Relaxed crystal structures

PbIF (P4/nmm), relaxed in HSE06:
{"group": "P4/nmm", "origin": 2, "cell": {"a": 4.204, "c": 9.896}, "sites": [["Pb", "2c", 0.25, 0.25, 0.1481], ["I", "2c", 0.25, 0.25, 0.6893], ["F", "2a", 0.75, 0.25, 0]]}

CsHgCl (P4/nmm), relaxed in HSE06:
{"group": "P4/nmm", "origin": 2, "cell": {"a": 4.932, "c": 10.51}, "sites": [["Cs", "2c", 0.25, 0.25, 0.3354], ["Cl", "2c", 0.25, 0.25, 0.6641], ["Hg", "2a", 0.75, 0.25, 0]]}

CdClF (P4/nmm), relaxed in HSE06:
{"group": "P4/nmm", "origin": 2, "cell": {"a": 3.647, "c": 8.338}, "sites": [["Cd", "2c", 0.25, 0.25, 0.1699], ["Cl", "2c", 0.25, 0.25, 0.6872], ["F", "2a", 0.75, 0.25, 0]]}

BaI2 (P4/nmm), relaxed in HSE06:
{"group": "P4/nmm", "origin": 2, "cell": {"a": 5.503, "c": 8.882}, "sites": [["Ba", "2c", 0.25, 0.25, 0.2427], ["I", "2c", 0.25, 0.25, 0.6314], ["I", "2a", 0.75, 0.25, 0]]}

CsHgF (P4/nmm), relaxed in HSE06:
{"group": "P4/nmm", "origin": 2, "cell": {"a": 5.67, "c": 6.985}, "sites": [["Cs", "2a", 0.75, 0.25, 0], ["F", "2c", 0.25, 0.25, 0.0995], ["Hg", "2c", 0.25, 0.25, 0.5009]]}

CsHgCl (P4/nmm), relaxed in HSE06:
{"group": "P4/nmm", "origin": 2, "cell": {"a": 6.562, "c": 7.922}, "sites": [["Cs", "2a", 0.75, 0.25, 0], ["Cl", "2c", 0.25, 0.25, 0.1126], ["Hg", "2c", 0.25, 0.25, 0.5533]]}

RbHgBr (P4/nmm), relaxed in HSE06:
{"group": "P4/nmm", "origin": 2, "cell": {"a": 6.445, "c": 8.129}, "sites": [["Rb", "2a", 0.75, 0.25, 0], ["Br", "2c", 0.25, 0.25, 0.1219], ["Hg", "2c", 0.25, 0.25, 0.5817]]}

KHgBr (P4/nmm), relaxed in HSE06:
{"group": "P4/nmm", "origin": 2, "cell": {"a": 6.141, "c": 8.183}, "sites": [["K", "2a", 0.75, 0.25, 0], ["Br", "2c", 0.25, 0.25, 0.1167], ["Hg", "2c", 0.25, 0.25, 0.583]]}

KHgI (P4/nmm), relaxed in HSE06:
{"group": "P4/nmm", "origin": 2, "cell": {"a": 6.399, "c": 8.437}, "sites": [["K", "2a", 0.75, 0.25, 0], ["I", "2c", 0.25, 0.25, 0.1554], ["Hg", "2c", 0.25, 0.25, 0.6328]]}

TlHgI (P4/nmm), relaxed in HSE06:
{"group": "P4/nmm", "origin": 2, "cell": {"a": 5.96, "c": 7.859}, "sites": [["Tl", "2a", 0.75, 0.25, 0], ["I", "2c", 0.25, 0.25, 0.2284], ["Hg", "2c", 0.25, 0.25, 0.7027]]}

KZnI (P4/nmm), relaxed in HSE06:
{"group": "P4/nmm", "origin": 2, "cell": {"a": 6.348, "c": 7.938}, "sites": [["K", "2a", 0.75, 0.25, 0], ["I", "2c", 0.25, 0.25, 0.1763], ["Zn", "2c", 0.25, 0.25, 0.6328]]}

KCdI (P4/nmm), relaxed in HSE06:
{"group": "P4/nmm", "origin": 2, "cell": {"a": 6.396, "c": 8.247}, "sites": [["K", "2a", 0.75, 0.25, 0], ["I", "2c", 0.25, 0.25, 0.1606], ["Cd", "2c", 0.25, 0.25, 0.6158]]}
